Relaxed structures from a DFT study of the As vacancy at the Ga core of the 30° Shockley partial in GaAs (F-43m)

They can include metastable forms and reference structures, such as a clean host or a free molecule. Learned potentials proposed many of the starting structures, and made any amorphous part.

The defect in the dipole's cell (As287Ga288, charge +1), relaxed in r2SCAN:
575
Lattice="21.4436 -19.6645 0.9696 20.3312 19.6645 -0.8532 0 0 16.0337" pbc="T T T"
As 12.488 9.408 -0.362
Ga 28.724 10.221 -0.286
As 17.197 6.131 -0.184
As 24.159 6.116 -0.151
Ga 26.465 6.931 -0.204
As 19.499 9.387 -0.163
As 26.427 9.382 -0.208
Ga 14.815 10.224 -0.236
Ga 21.816 10.208 -0.155
As 14.848 12.681 -0.206
As 21.916 2.851 -0.071
Ga 17.263 3.678 -0.118
Ga 24.224 3.663 -0.097
Ga 19.518 6.93 -0.15
As 21.808 12.659 -0.12
Ga 17.175 13.497 -0.131
Ga 24.12 13.476 -0.149
As 24.14 15.928 -0.076
Ga 22.026 0.398 0.046
As 17.251 15.947 -0.046
Ga 19.584 16.778 -0.018
As 12.971 -0.457 0.141
Ga 15.216 0.412 0.052
Ga 26.857 -2.86 0.237
Ga 12.988 -2.919 0.286
As 31.639 -3.583 0.394
Ga 10.729 -6.307 0.469
Ga 31.612 -6.062 0.494
As 10.757 -3.898 0.474
As 8.391 -7.01 0.595
Ga 6.104 -2.902 0.719
Ga 33.992 -2.799 0.86
As 6.144 -0.429 0.858
Ga 3.907 0.44 0.966
As 41.228 -0.426 1.099
Ga 38.939 0.41 1.161
As 4.224 2.882 1.205
As 34.163 -0.361 1.279
Ga 6.586 3.684 1.269
As 6.642 6.142 1.37
Ga 34.492 3.748 1.505
As 34.53 6.19 1.536
Ga 8.987 6.929 1.558
Ga 11.316 10.26 1.61
As 11.43 2.809 1.682
As 32.193 2.996 1.675
As 13.691 6.13 1.719
Ga 29.916 6.995 1.671
As 29.884 9.434 1.699
As 9.586 -0.624 1.762
Ga 13.745 3.671 1.798
As 27.633 6.131 1.788
Ga 16.016 6.941 1.803
As 15.993 9.4 1.777
As 22.964 9.38 1.844
Ga 18.309 10.224 1.81
Ga 25.275 10.196 1.806
As 25.263 12.647 1.835
As 25.389 2.847 1.907
As 18.436 2.859 1.91
Ga 20.75 3.669 1.922
Ga 27.685 3.675 1.85
As 20.687 6.123 1.862
Ga 23.004 6.927 1.853
As 18.341 12.674 1.871
Ga 20.666 13.488 1.894
As 30.043 -0.407 1.955
Ga 25.521 0.397 2.008
As 20.713 15.939 1.976
Ga 23.032 16.771 1.959
As 16.278 -0.414 2.113
As 23.216 -0.411 2.054
Ga 11.769 0.395 2.075
Ga 18.576 0.409 2.07
As 18.733 -16.792 2.208
Ga 21.046 -15.962 2.176
As 21.039 -3.681 2.192
Ga 16.408 -2.868 2.217
Ga 23.351 -2.865 2.195
As 21.11 -13.506 2.251
Ga 16.502 -12.67 2.312
Ga 23.43 -12.687 2.261
As 16.501 -10.219 2.334
As 23.45 -10.23 2.289
Ga 18.81 -9.405 2.29
Ga 25.773 -9.415 2.332
As 18.786 -6.951 2.274
As 25.763 -6.957 2.306
Ga 21.097 -6.136 2.258
As 14.115 -3.704 2.307
As 28.049 -3.68 2.284
Ga 30.367 -2.818 2.319
Ga 14.153 -6.159 2.352
Ga 28.086 -6.134 2.377
Ga 9.558 -3.012 2.406
Ga 32.169 0.657 2.378
As 30.445 -10.259 2.483
Ga 11.871 -9.442 2.469
As 11.857 -6.999 2.497
As 32.784 -6.93 2.533
Ga 7.235 -6.204 2.615
Ga 35.119 -6.138 2.748
As 7.252 -3.76 2.668
Ga 7.499 0.412 2.746
As 35.185 -3.685 2.842
Ga 37.541 -2.888 2.935
As 2.838 -0.43 2.975
Ga 0.553 0.413 3.039
As 37.793 -0.438 3.148
Ga 35.509 0.369 3.244
As 7.803 2.825 3.262
As 35.62 2.856 3.46
Ga 10.178 3.586 3.611
As 10.174 6.072 3.597
Ga 33.382 6.989 3.561
As 12.477 9.405 3.646
Ga 31.087 3.848 3.69
As 31.054 6.262 3.681
Ga 12.505 6.929 3.702
Ga 14.792 10.238 3.741
Ga 28.722 10.22 3.726
As 14.931 2.858 3.847
As 28.846 2.86 3.842
As 17.193 6.129 3.824
As 24.186 6.106 3.836
Ga 26.481 6.943 3.797
As 19.522 9.37 3.807
As 26.412 9.392 3.811
As 14.831 12.693 3.802
As 21.917 2.878 3.947
Ga 17.257 3.673 3.893
Ga 24.231 3.658 3.905
Ga 19.522 6.903 3.872
Ga 21.845 10.21 3.865
As 21.817 12.66 3.885
Ga 17.157 13.501 3.857
Ga 24.133 13.481 3.856
As 24.182 15.939 3.931
Ga 22.058 0.419 4.05
Ga 28.913 0.38 3.98
As 17.234 15.948 3.978
Ga 19.572 16.758 4.001
As 19.766 -0.406 4.067
As 26.628 -0.423 4.057
Ga 15.059 0.413 4.087
As 22.187 -16.79 4.174
Ga 17.582 -15.966 4.231
Ga 24.516 -15.958 4.186
As 17.577 -3.683 4.219
As 24.527 -3.69 4.22
Ga 19.878 -2.861 4.187
As 12.735 -0.434 4.198
As 17.644 -13.507 4.299
As 24.587 -13.502 4.269
Ga 19.953 -12.686 4.264
Ga 26.919 -12.688 4.333
As 19.965 -10.228 4.291
Ga 22.281 -9.411 4.289
As 15.326 -6.961 4.341
As 22.263 -6.956 4.271
Ga 17.63 -6.138 4.28
Ga 24.582 -6.144 4.295
Ga 12.939 -2.884 4.299
Ga 26.845 -2.866 4.253
As 13.049 -10.24 4.438
As 26.949 -10.226 4.351
Ga 15.349 -9.411 4.351
As 29.292 -6.933 4.407
As 31.654 -3.58 4.398
Ga 29.28 -9.406 4.459
Ga 10.666 -6.144 4.489
Ga 31.616 -6.06 4.496
As 10.634 -3.663 4.5
As 8.375 -6.997 4.608
Ga 6.172 -2.907 4.721
As 6.42 -0.444 4.816
Ga 34.031 -2.836 4.851
Ga 4.094 0.407 4.94
Ga 32.255 0.652 4.861
As 41.158 -0.44 5.134
Ga 38.872 0.409 5.205
As 4.253 2.865 5.204
As 34.38 -0.427 5.273
Ga 6.601 3.67 5.263
As 6.652 6.134 5.366
Ga 34.513 3.753 5.484
As 34.539 6.193 5.544
Ga 18.141 10.339 5.514
As 32.231 2.976 5.639
Ga 8.99 6.929 5.558
Ga 11.318 10.263 5.624
As 11.401 2.794 5.718
As 13.704 6.125 5.741
Ga 29.907 7.003 5.711
As 29.887 9.44 5.715
Ga 13.741 3.66 5.823
Ga 27.676 3.681 5.828
As 27.622 6.136 5.8
Ga 16.052 6.917 5.841
Ga 23.021 6.915 5.82
As 15.947 9.385 5.788
Ga 25.238 10.184 5.837
As 30.243 -0.349 5.949
As 18.449 2.884 5.918
As 25.381 2.853 5.921
Ga 20.751 3.705 5.949
As 20.696 6.177 5.9
As 22.915 9.354 5.884
As 25.238 12.628 5.854
As 18.346 12.701 5.894
Ga 20.703 13.451 5.927
Ga 18.597 0.425 6.046
Ga 25.485 0.401 6.048
As 20.722 15.912 5.984
Ga 23.037 16.763 5.958
As 16.308 -0.405 6.062
As 23.192 -0.417 6.076
As 18.721 -16.793 6.221
Ga 21.036 -15.96 6.188
As 21.038 -3.683 6.205
Ga 16.413 -2.862 6.211
Ga 23.348 -2.869 6.205
As 21.105 -13.504 6.261
Ga 16.508 -12.667 6.318
Ga 23.424 -12.679 6.271
As 16.504 -10.217 6.347
As 23.45 -10.223 6.297
Ga 18.812 -9.404 6.302
Ga 25.775 -9.407 6.343
As 18.786 -6.951 6.288
As 25.771 -6.948 6.314
Ga 14.16 -6.157 6.346
Ga 21.097 -6.137 6.269
As 14.121 -3.702 6.284
As 28.072 -3.659 6.288
Ga 30.395 -2.78 6.317
Ga 11.635 0.391 6.272
Ga 11.875 -9.443 6.441
As 11.864 -7.001 6.436
Ga 28.098 -6.12 6.383
As 30.448 -10.259 6.49
As 32.776 -6.928 6.544
Ga 7.216 -6.223 6.639
Ga 9.521 -3.012 6.627
As 7.22 -3.784 6.715
Ga 35.104 -6.129 6.765
As 35.167 -3.678 6.877
As 2.876 -0.433 6.917
Ga 37.518 -2.875 6.96
Ga 0.588 0.411 6.994
Ga 7.351 0.422 6.95
As 37.707 -0.42 7.203
As 9.523 -0.617 7.251
Ga 35.41 0.446 7.334
As 7.762 2.845 7.291
As 35.603 2.901 7.48
Ga 10.153 3.602 7.631
As 10.162 6.084 7.605
Ga 33.375 6.994 7.567
Ga 31.088 3.728 7.676
As 31.074 6.18 7.678
Ga 12.497 6.931 7.708
As 12.489 9.409 7.655
Ga 28.721 10.222 7.729
As 28.817 2.884 7.84
As 17.384 6.307 7.833
Ga 26.456 6.924 7.813
As 26.423 9.376 7.808
Ga 14.802 10.258 7.779
As 14.821 12.7 7.811
Ga 29 0.441 7.913
As 15.011 2.924 7.854
As 21.923 2.862 7.946
Ga 24.23 3.678 7.919
Ga 17.34 3.799 7.898
As 24.148 6.125 7.866
Ga 19.756 7.398 7.868
Ga 21.465 9.826 7.872
As 21.712 12.423 7.899
Ga 24.035 13.368 7.869
Ga 17.137 13.497 7.888
As 24.102 15.856 7.942
As 26.701 -0.411 8.033
As 17.25 15.945 7.971
Ga 19.59 16.768 7.999
As 19.727 -0.407 8.081
Ga 22.028 0.405 8.063
Ga 15.242 0.463 8.069
As 22.197 -16.792 8.172
Ga 17.583 -15.962 8.246
Ga 24.526 -15.961 8.183
As 17.561 -3.68 8.227
As 24.538 -3.682 8.226
Ga 19.866 -2.862 8.195
As 12.992 -0.425 8.157
As 17.642 -13.504 8.31
As 24.591 -13.505 8.268
Ga 19.952 -12.684 8.275
Ga 26.925 -12.698 8.333
As 19.969 -10.227 8.301
Ga 22.284 -9.409 8.299
As 22.269 -6.953 8.279
Ga 17.618 -6.136 8.289
Ga 24.588 -6.138 8.302
Ga 12.999 -2.897 8.302
Ga 26.858 -2.858 8.253
As 13.027 -10.22 8.446
As 26.95 -10.233 8.357
Ga 15.337 -9.41 8.36
As 15.311 -6.957 8.351
As 29.288 -6.936 8.418
As 31.637 -3.582 8.411
Ga 29.28 -9.409 8.466
Ga 10.732 -6.3 8.486
Ga 31.611 -6.06 8.511
As 10.767 -3.889 8.491
As 8.391 -7.009 8.612
Ga 6.073 -2.943 8.736
Ga 33.988 -2.799 8.877
As 6.135 -0.456 8.873
Ga 3.907 0.435 8.983
As 41.227 -0.434 9.116
Ga 38.939 0.408 9.177
As 4.225 2.878 9.221
As 34.161 -0.362 9.295
Ga 6.586 3.683 9.285
As 6.642 6.142 9.385
Ga 34.491 3.748 9.522
As 34.53 6.189 9.552
Ga 8.986 6.929 9.572
Ga 11.32 10.262 9.632
As 11.441 2.816 9.697
As 32.193 2.995 9.692
As 13.715 6.141 9.731
Ga 29.913 6.994 9.688
As 29.888 9.433 9.71
As 9.589 -0.62 9.775
Ga 13.758 3.683 9.811
As 27.628 6.131 9.807
Ga 16.059 6.923 9.796
As 15.97 9.388 9.787
As 22.925 9.357 9.837
Ga 25.245 10.19 9.801
As 18.445 2.884 9.924
As 25.387 2.853 9.927
Ga 20.748 3.704 9.917
Ga 27.685 3.675 9.869
As 20.695 6.177 9.85
Ga 23.022 6.917 9.912
As 25.246 12.635 9.851
As 18.338 12.711 9.886
Ga 20.695 13.455 9.885
As 30.042 -0.407 9.972
Ga 25.522 0.401 10.025
As 20.713 15.915 9.987
Ga 23.027 16.757 9.968
As 16.284 -0.4 10.127
As 23.22 -0.415 10.065
Ga 11.772 0.401 10.091
Ga 18.581 0.424 10.082
As 18.735 -16.793 10.225
Ga 21.047 -15.963 10.192
As 21.042 -3.682 10.206
Ga 16.412 -2.858 10.231
Ga 23.353 -2.868 10.209
Ga 18.153 10.333 10.172
As 21.11 -13.507 10.267
Ga 16.502 -12.67 10.328
Ga 23.429 -12.687 10.278
As 23.449 -10.23 10.306
Ga 18.81 -9.405 10.307
Ga 25.772 -9.414 10.349
As 18.788 -6.952 10.29
As 25.763 -6.957 10.323
Ga 21.099 -6.137 10.273
As 14.119 -3.696 10.321
As 28.048 -3.679 10.301
Ga 30.366 -2.818 10.337
As 16.502 -10.22 10.351
Ga 14.155 -6.153 10.366
Ga 28.086 -6.134 10.394
Ga 9.555 -3.011 10.419
Ga 32.168 0.657 10.395
As 30.448 -10.258 10.499
Ga 11.874 -9.44 10.482
As 11.86 -6.996 10.511
As 32.78 -6.929 10.553
Ga 7.223 -6.208 10.626
As 7.247 -3.765 10.684
Ga 35.11 -6.132 10.785
Ga 7.494 0.403 10.756
As 35.182 -3.682 10.861
Ga 37.538 -2.885 10.954
As 2.837 -0.44 10.988
Ga 0.556 0.412 11.051
As 37.79 -0.437 11.163
Ga 35.507 0.37 11.26
As 7.802 2.82 11.274
As 35.62 2.857 11.476
Ga 10.177 3.586 11.623
As 10.176 6.073 11.606
Ga 33.382 6.989 11.577
Ga 31.087 3.848 11.707
As 31.054 6.262 11.696
Ga 12.507 6.93 11.712
As 12.49 9.407 11.662
Ga 28.723 10.219 11.729
As 17.195 6.128 11.844
Ga 26.482 6.941 11.822
As 26.412 9.391 11.804
Ga 14.808 10.237 11.817
As 14.833 12.693 11.827
As 14.932 2.858 11.862
As 21.918 2.873 11.94
As 28.846 2.859 11.86
Ga 17.258 3.672 11.913
Ga 24.231 3.656 11.931
As 24.187 6.105 11.893
Ga 19.525 6.903 11.866
As 19.523 9.371 11.899
Ga 21.846 10.211 11.86
As 21.817 12.661 11.905
Ga 17.155 13.506 11.928
Ga 24.133 13.482 11.877
As 24.182 15.939 11.945
Ga 28.913 0.38 11.997
As 17.232 15.954 11.991
Ga 19.57 16.763 12.008
As 19.767 -0.408 12.078
As 26.627 -0.423 12.074
Ga 15.06 0.412 12.103
Ga 22.059 0.416 12.054
As 22.189 -16.79 12.189
Ga 17.582 -15.966 12.247
Ga 24.517 -15.957 12.201
As 17.577 -3.685 12.232
As 24.528 -3.691 12.237
Ga 19.878 -2.863 12.2
As 12.735 -0.434 12.213
As 17.643 -13.507 12.315
As 24.588 -13.501 12.285
Ga 19.953 -12.685 12.28
Ga 26.919 -12.687 12.348
As 19.965 -10.228 12.308
Ga 22.28 -9.411 12.306
As 22.262 -6.956 12.287
Ga 17.63 -6.139 12.295
Ga 24.582 -6.144 12.312
Ga 12.939 -2.884 12.314
Ga 26.845 -2.866 12.27
As 26.95 -10.224 12.367
Ga 15.348 -9.411 12.366
As 15.326 -6.961 12.355
As 29.292 -6.933 12.425
As 31.654 -3.58 12.416
As 13.048 -10.24 12.453
Ga 29.281 -9.405 12.476
Ga 10.665 -6.143 12.5
Ga 31.616 -6.06 12.519
As 10.633 -3.662 12.512
As 8.374 -6.997 12.616
Ga 6.171 -2.907 12.737
As 6.42 -0.443 12.832
Ga 34.03 -2.836 12.873
Ga 32.254 0.652 12.878
Ga 4.094 0.409 12.951
As 41.157 -0.436 13.142
Ga 38.871 0.412 13.218
As 4.254 2.867 13.217
As 34.38 -0.427 13.292
Ga 6.602 3.673 13.275
As 6.654 6.135 13.379
Ga 34.513 3.754 13.501
As 34.538 6.194 13.56
Ga 8.993 6.929 13.571
Ga 11.323 10.262 13.643
As 11.389 2.786 13.73
As 32.231 2.976 13.656
Ga 29.911 7.004 13.728
As 29.881 9.44 13.726
Ga 13.726 3.647 13.832
Ga 27.676 3.679 13.846
As 13.68 6.113 13.751
As 27.628 6.135 13.82
Ga 16.009 6.93 13.831
As 15.992 9.393 13.811
Ga 25.274 10.192 13.831
As 25.382 2.846 13.941
As 18.442 2.859 13.933
Ga 20.755 3.667 13.943
As 20.69 6.121 13.888
Ga 23.006 6.925 13.877
As 22.964 9.378 13.871
Ga 18.308 10.219 13.89
As 25.257 12.641 13.868
As 18.343 12.67 13.902
Ga 20.668 13.488 13.917
As 30.243 -0.35 13.966
As 20.72 15.939 13.993
Ga 23.039 16.778 13.967
As 16.303 -0.42 14.076
As 23.19 -0.417 14.089
Ga 18.595 0.408 14.058
Ga 25.484 0.395 14.066
As 18.721 -16.79 14.237
Ga 21.037 -15.959 14.203
As 21.036 -3.684 14.221
Ga 16.409 -2.873 14.225
Ga 23.347 -2.869 14.219
As 21.105 -13.503 14.277
Ga 16.507 -12.666 14.334
Ga 23.425 -12.679 14.288
As 23.45 -10.222 14.314
Ga 18.811 -9.404 14.318
As 18.784 -6.951 14.304
As 25.77 -6.947 14.332
Ga 21.096 -6.138 14.285
As 14.117 -3.709 14.299
As 28.072 -3.66 14.305
Ga 30.395 -2.781 14.335
Ga 11.629 0.383 14.288
As 16.502 -10.216 14.364
Ga 25.775 -9.406 14.36
As 11.86 -7.003 14.45
Ga 14.157 -6.162 14.36
Ga 28.097 -6.12 14.401
As 30.451 -10.259 14.504
Ga 11.871 -9.445 14.454
As 32.782 -6.929 14.563
Ga 7.228 -6.216 14.65
Ga 9.524 -3.01 14.64
As 7.226 -3.777 14.731
Ga 35.114 -6.136 14.801
As 35.17 -3.681 14.896
As 2.876 -0.421 14.93
Ga 37.519 -2.871 14.98
Ga 0.586 0.416 15.006
Ga 7.354 0.433 14.962
As 37.708 -0.416 15.218
As 9.519 -0.617 15.27
As 7.762 2.852 15.305
Ga 35.411 0.448 15.351
As 35.603 2.903 15.497
Ga 10.151 3.602 15.647
As 10.157 6.082 15.621
Ga 33.377 6.995 15.584
Ga 31.089 3.728 15.693
As 31.077 6.181 15.695
Ga 12.487 6.933 15.724
Ga 29 0.439 15.93
As 14.95 2.852 15.869
As 28.818 2.883 15.857
As 19.723 -0.414 16.099
As 26.701 -0.415 16.051
As 22.197 -16.789 16.188
Ga 24.526 -15.959 16.198
As 17.558 -3.685 16.244
As 24.536 -3.679 16.244
Ga 19.863 -2.866 16.211
Ga 17.583 -15.96 16.263
As 17.642 -13.502 16.326
As 24.593 -13.503 16.284
Ga 19.953 -12.684 16.292
Ga 26.927 -12.698 16.349
As 19.968 -10.227 16.318
Ga 22.284 -9.408 16.316
As 22.268 -6.952 16.296
Ga 17.615 -6.139 16.306
Ga 24.586 -6.136 16.319
As 26.951 -10.232 16.373
Ga 15.333 -9.411 16.377
As 15.308 -6.959 16.368
As 29.289 -6.936 16.434
As 13.022 -10.22 16.462
Ga 29.281 -9.409 16.481
